Relaxed structures: P6/mmm TaB2(10-11) on P63/mmc SrCuAs(10-10)

8 cells of TaB2(10-11) on 3 of SrCuAs(10-10), with [10-1-2] along [0001]; the film is strained by +3.2% and +0.1% in the plane and −0.5% along its normal. The learned potential PET-MAD placed the film on the substrate, for up to three pairs of terminations. DFT then relaxed up to 6 Å on each side of the interface, with the rest of the substrate held and the rest of the film rigid, and the same atoms of each slab alone.

The interface (36 As, 96 B, 36 Cu, 36 Sr and 48 Ta atoms), relaxed in r2SCAN+rVV10:
252
Lattice="0 8.5123 0 -12.7259 0 0 0 0 48" pbc="T T F"
Cu -10.605 6.383 6.691
Cu -6.363 6.383 6.691
Cu -2.121 6.383 6.691
As -8.484 6.378 7.526
As -4.242 6.378 7.526
As 0 6.378 7.526
Sr -10.602 0.025 8.797
Sr -6.36 0.025 8.797
Sr -2.118 0.025 8.797
Sr -10.604 4.232 8.794
Sr -6.362 4.232 8.794
Sr -2.12 4.232 8.794
As -12.725 2.127 9.92
As -8.482 2.127 9.92
As -4.24 2.127 9.92
Cu -8.486 6.385 9.965
Cu -4.245 6.385 9.965
Cu -0.003 6.385 9.965
Cu -10.604 2.131 11.187
Cu -6.362 2.131 11.187
Cu -2.12 2.131 11.187
As -10.607 6.383 11.176
As -6.365 6.383 11.176
As -2.123 6.383 11.176
Sr -8.484 0 12.406
Sr -4.242 0 12.406
Sr 0 0 12.406
Sr -8.484 4.256 12.406
Sr -4.242 4.256 12.406
Sr 0 4.256 12.406
As -10.605 2.128 13.631
As -6.363 2.128 13.631
As -2.121 2.128 13.631
Cu -10.605 6.384 13.631
Cu -6.363 6.384 13.631
Cu -2.121 6.384 13.631
Cu -8.484 2.128 14.855
Cu -4.242 2.128 14.855
Cu 0 2.128 14.855
As -8.484 6.384 14.855
As -4.242 6.384 14.855
As 0 6.384 14.855
Sr -10.605 0 16.08
Sr -6.363 0 16.08
Sr -2.121 0 16.08
Sr -10.605 4.256 16.08
Sr -6.363 4.256 16.08
Sr -2.121 4.256 16.08
As -8.484 2.128 17.305
As -4.242 2.128 17.305
As 0 2.128 17.305
Cu -8.484 6.384 17.305
Cu -4.242 6.384 17.305
Cu 0 6.384 17.305
Cu -10.605 2.128 18.529
Cu -6.363 2.128 18.529
Cu -2.121 2.128 18.529
As -10.605 6.384 18.529
As -6.363 6.384 18.529
As -2.121 6.384 18.529
Sr -8.484 0 19.754
Sr -4.242 0 19.754
Sr 0 0 19.754
Sr -8.484 4.256 19.754
Sr -4.242 4.256 19.754
Sr 0 4.256 19.754
As -10.605 2.128 20.978
As -6.363 2.128 20.978
As -2.121 2.128 20.978
Cu -10.605 6.384 20.978
Cu -6.363 6.384 20.978
Cu -2.121 6.384 20.978
Cu -8.484 2.128 22.203
Cu -4.242 2.128 22.203
Cu 0 2.128 22.203
As -8.484 6.384 22.203
As -4.242 6.384 22.203
As 0 6.384 22.203
Sr -10.607 4.25 23.424
Sr -6.362 4.249 23.425
Sr -2.122 4.243 23.423
Sr -10.613 8.443 23.431
Sr -6.356 8.443 23.431
Sr -2.122 8.447 23.437
As -8.485 2.063 24.571
As -4.202 2.048 24.652
As -0.041 2.048 24.651
Cu -8.485 6.27 24.65
Cu -4.236 6.394 24.669
Cu -0.008 6.395 24.668
Cu -10.595 2.085 25.616
Cu -6.375 2.084 25.618
Cu -2.122 1.826 25.91
As -10.623 6.285 25.871
As -6.347 6.284 25.872
As -2.123 6.373 25.899
Sr -4.12 4.198 26.912
Sr -0.123 4.2 26.908
Sr -8.486 8.257 26.994
Sr -8.486 4.338 27.416
Sr -12.627 8.14 27.616
Sr -4.347 8.138 27.616
As -10.584 1.986 27.931
As -6.392 1.983 27.933
As -2.126 1.428 28.678
Cu -8.489 1.69 28.933
Cu -11.591 3.532 29.288
Cu -5.39 3.534 29.287
B -2.127 8.416 30.304
B -3.729 4.241 30.43
B -0.525 4.241 30.43
B -8.49 8.469 30.396
B -10.063 4.291 30.511
B -6.918 4.291 30.511
B -11.679 8.461 30.49
B -5.301 8.461 30.489
Ta -3.704 1.833 30.842
Ta -0.55 1.833 30.843
B -10.085 7.872 30.818
B -6.895 7.872 30.818
Ta -10.127 1.794 30.871
Ta -6.853 1.794 30.872
B -8.49 3.643 30.926
Ta -11.655 6.072 30.892
Ta -8.49 6.094 30.919
Ta -5.325 6.072 30.892
Ta -2.127 6.077 30.885
B -3.722 7.867 30.905
B -0.532 7.867 30.905
B -2.127 3.689 30.978
B -11.667 3.671 31.229
B -5.313 3.671 31.229
B -11.675 2.497 32.548
B -8.49 2.495 32.487
B -5.306 2.497 32.548
B -2.127 2.502 32.469
B -10.078 6.775 32.518
B -6.903 6.775 32.518
B -3.707 6.77 32.484
B -0.547 6.77 32.484
Ta -2.127 0.063 32.829
Ta -11.682 0.092 32.872
Ta -8.49 0.091 32.855
Ta -5.298 0.092 32.872
Ta -10.085 4.341 32.903
Ta -6.895 4.341 32.903
Ta -3.713 4.339 32.869
Ta -0.541 4.339 32.87
B -10.075 1.913 33.205
B -6.905 1.913 33.205
B -3.705 1.912 33.185
B -0.549 1.912 33.185
B -11.674 6.189 33.181
B -8.49 6.18 33.186
B -5.306 6.189 33.181
B -2.127 6.184 33.191
B -10.075 0.763 34.571
B -6.905 0.763 34.571
B -3.707 0.762 34.561
B -0.547 0.762 34.561
B -11.675 5.028 34.57
B -8.49 5.032 34.587
B -5.305 5.027 34.57
B -2.127 5.027 34.572
Ta -11.673 2.616 34.945
Ta -8.49 2.623 34.933
Ta -5.307 2.616 34.945
Ta -2.127 2.625 34.916
Ta -10.08 6.867 34.929
Ta -6.9 6.867 34.929
Ta -3.713 6.878 34.923
Ta -0.542 6.878 34.923
B -11.672 0.19 35.263
B -8.49 0.19 35.263
B -5.309 0.19 35.263
B -2.127 0.19 35.263
B -10.081 4.447 35.263
B -6.899 4.447 35.263
B -3.718 4.447 35.263
B -0.536 4.447 35.263
B -10.081 3.329 36.641
B -6.899 3.329 36.641
B -3.718 3.329 36.641
B -0.536 3.329 36.641
B -11.672 7.585 36.641
B -8.49 7.585 36.641
B -5.309 7.585 36.641
B -2.127 7.585 36.641
Ta -10.081 0.92 36.984
Ta -6.899 0.92 36.984
Ta -3.718 0.92 36.984
Ta -0.536 0.92 36.984
Ta -11.671 5.176 36.984
Ta -8.49 5.176 36.984
Ta -5.308 5.176 36.984
Ta -2.127 5.176 36.984
B -11.671 2.764 37.325
B -8.49 2.764 37.325
B -5.309 2.764 37.325
B -2.127 2.764 37.325
B -10.081 7.02 37.325
B -6.899 7.02 37.325
B -3.718 7.02 37.325
B -0.536 7.02 37.325
B -11.671 1.617 38.709
B -8.49 1.617 38.709
B -5.309 1.617 38.709
B -2.127 1.617 38.709
B -10.081 5.873 38.709
B -6.899 5.873 38.709
B -3.718 5.873 38.709
B -0.536 5.873 38.709
Ta -10.079 3.46 39.024
Ta -6.898 3.46 39.024
Ta -3.717 3.46 39.024
Ta -0.535 3.46 39.024
Ta -11.67 7.716 39.024
Ta -8.489 7.716 39.024
Ta -5.307 7.716 39.024
Ta -2.126 7.716 39.024
B -10.08 1.024 39.387
B -6.899 1.024 39.387
B -3.717 1.024 39.387
B -0.536 1.024 39.387
B -11.671 5.28 39.387
B -8.489 5.28 39.387
B -5.308 5.28 39.387
B -2.126 5.28 39.387
Ta -11.671 1.741 41.006
Ta -8.49 1.741 41.006
Ta -5.308 1.741 41.006
Ta -2.127 1.741 41.006
Ta -10.08 5.997 41.006
Ta -6.899 5.997 41.006
Ta -3.717 5.997 41.006
Ta -0.536 5.997 41.006
B -11.671 4.181 41.125
B -8.489 4.181 41.125
B -5.308 4.181 41.125
B -2.126 4.181 41.125
B -10.08 8.438 41.125
B -6.899 8.438 41.125
B -3.717 8.438 41.125
B -0.536 8.438 41.125
B -10.08 3.533 41.404
B -6.899 3.533 41.404
B -3.717 3.533 41.404
B -0.535 3.533 41.404
B -11.671 7.789 41.404
B -8.489 7.789 41.404
B -5.308 7.789 41.404
B -2.126 7.789 41.404

The strained slab of P6/mmm TaB2(10-11) alone (96 B and 48 Ta atoms), relaxed in r2SCAN+rVV10:
144
Lattice="0 8.5123 0 -12.7259 0 0 0 0 24" pbc="T T F"
B -10.08 4.181 6.531
B -6.899 4.181 6.531
B -3.717 4.181 6.531
B -0.535 4.181 6.531
B -11.671 8.437 6.531
B -8.489 8.437 6.531
B -5.308 8.437 6.531
B -2.126 8.437 6.531
B -11.671 3.554 6.832
B -8.489 3.554 6.831
B -5.308 3.554 6.832
B -2.126 3.554 6.832
B -10.08 7.81 6.831
B -6.899 7.81 6.832
B -3.717 7.81 6.832
B -0.535 7.81 6.832
Ta -10.08 1.741 6.95
Ta -6.898 1.741 6.95
Ta -3.717 1.741 6.95
Ta -0.535 1.741 6.95
Ta -11.671 5.997 6.95
Ta -8.489 5.997 6.95
Ta -5.308 5.997 6.95
Ta -2.126 5.998 6.95
B -11.671 2.446 8.557
B -8.489 2.446 8.557
B -5.308 2.446 8.557
B -2.126 2.446 8.557
B -10.08 6.702 8.557
B -6.898 6.702 8.557
B -3.717 6.702 8.557
B -0.535 6.702 8.557
Ta -11.671 0.012 8.934
Ta -8.489 0.012 8.934
Ta -5.308 0.012 8.934
Ta -2.126 0.012 8.934
Ta -10.08 4.268 8.934
Ta -6.898 4.268 8.934
Ta -3.717 4.268 8.934
Ta -0.535 4.268 8.934
B -10.08 1.843 9.238
B -6.898 1.843 9.238
B -3.717 1.843 9.238
B -0.535 1.843 9.238
B -11.671 6.099 9.238
B -8.489 6.099 9.238
B -5.308 6.099 9.238
B -2.126 6.099 9.238
B -10.08 0.688 10.617
B -6.898 0.688 10.617
B -3.717 0.688 10.617
B -0.535 0.688 10.617
B -11.671 4.944 10.617
B -8.489 4.944 10.617
B -5.308 4.944 10.617
B -2.126 4.944 10.617
Ta -11.671 2.529 10.975
Ta -8.489 2.529 10.975
Ta -5.308 2.529 10.975
Ta -2.126 2.529 10.975
Ta -10.08 6.785 10.975
Ta -6.898 6.785 10.975
Ta -3.717 6.785 10.975
Ta -0.535 6.785 10.975
B -11.671 0.108 11.313
B -8.489 0.108 11.313
B -5.308 0.108 11.313
B -2.126 0.108 11.313
B -10.08 4.364 11.313
B -6.898 4.364 11.313
B -3.717 4.364 11.313
B -0.535 4.364 11.313
B -10.08 3.247 12.69
B -6.898 3.247 12.69
B -3.717 3.247 12.69
B -0.535 3.247 12.69
B -11.671 7.503 12.69
B -8.489 7.503 12.69
B -5.308 7.503 12.69
B -2.126 7.503 12.69
Ta -10.079 0.837 13.034
Ta -6.898 0.837 13.034
Ta -3.716 0.837 13.034
Ta -0.535 0.837 13.034
Ta -11.67 5.094 13.034
Ta -8.489 5.094 13.034
Ta -5.307 5.094 13.034
Ta -2.126 5.094 13.034
B -11.67 2.681 13.375
B -8.489 2.681 13.375
B -5.307 2.681 13.375
B -2.126 2.681 13.375
B -10.08 6.938 13.375
B -6.898 6.938 13.375
B -3.717 6.938 13.375
B -0.535 6.938 13.375
B -11.67 1.535 14.759
B -8.489 1.535 14.759
B -5.307 1.535 14.759
B -2.126 1.535 14.759
B -10.08 5.791 14.759
B -6.898 5.791 14.759
B -3.717 5.791 14.759
B -0.535 5.791 14.759
Ta -10.078 3.378 15.073
Ta -6.897 3.378 15.073
Ta -3.715 3.378 15.073
Ta -0.534 3.378 15.073
Ta -11.669 7.634 15.073
Ta -8.488 7.634 15.073
Ta -5.306 7.634 15.073
Ta -2.124 7.634 15.073
B -10.079 0.942 15.437
B -6.898 0.942 15.437
B -3.716 0.942 15.437
B -0.534 0.942 15.437
B -11.67 5.198 15.437
B -8.488 5.198 15.437
B -5.307 5.198 15.437
B -2.125 5.198 15.437
Ta -11.67 1.658 17.056
Ta -8.488 1.658 17.056
Ta -5.307 1.658 17.056
Ta -2.125 1.658 17.056
Ta -10.079 5.915 17.056
Ta -6.898 5.915 17.056
Ta -3.716 5.915 17.056
Ta -0.535 5.915 17.056
B -11.67 4.099 17.175
B -8.488 4.099 17.175
B -5.307 4.099 17.175
B -2.125 4.099 17.175
B -10.079 8.355 17.175
B -6.897 8.355 17.175
B -3.716 8.355 17.175
B -0.534 8.355 17.175
B -10.079 3.451 17.453
B -6.897 3.451 17.453
B -3.716 3.451 17.453
B -0.534 3.451 17.453
B -11.669 7.707 17.453
B -8.488 7.707 17.453
B -5.307 7.707 17.453
B -2.125 7.707 17.453
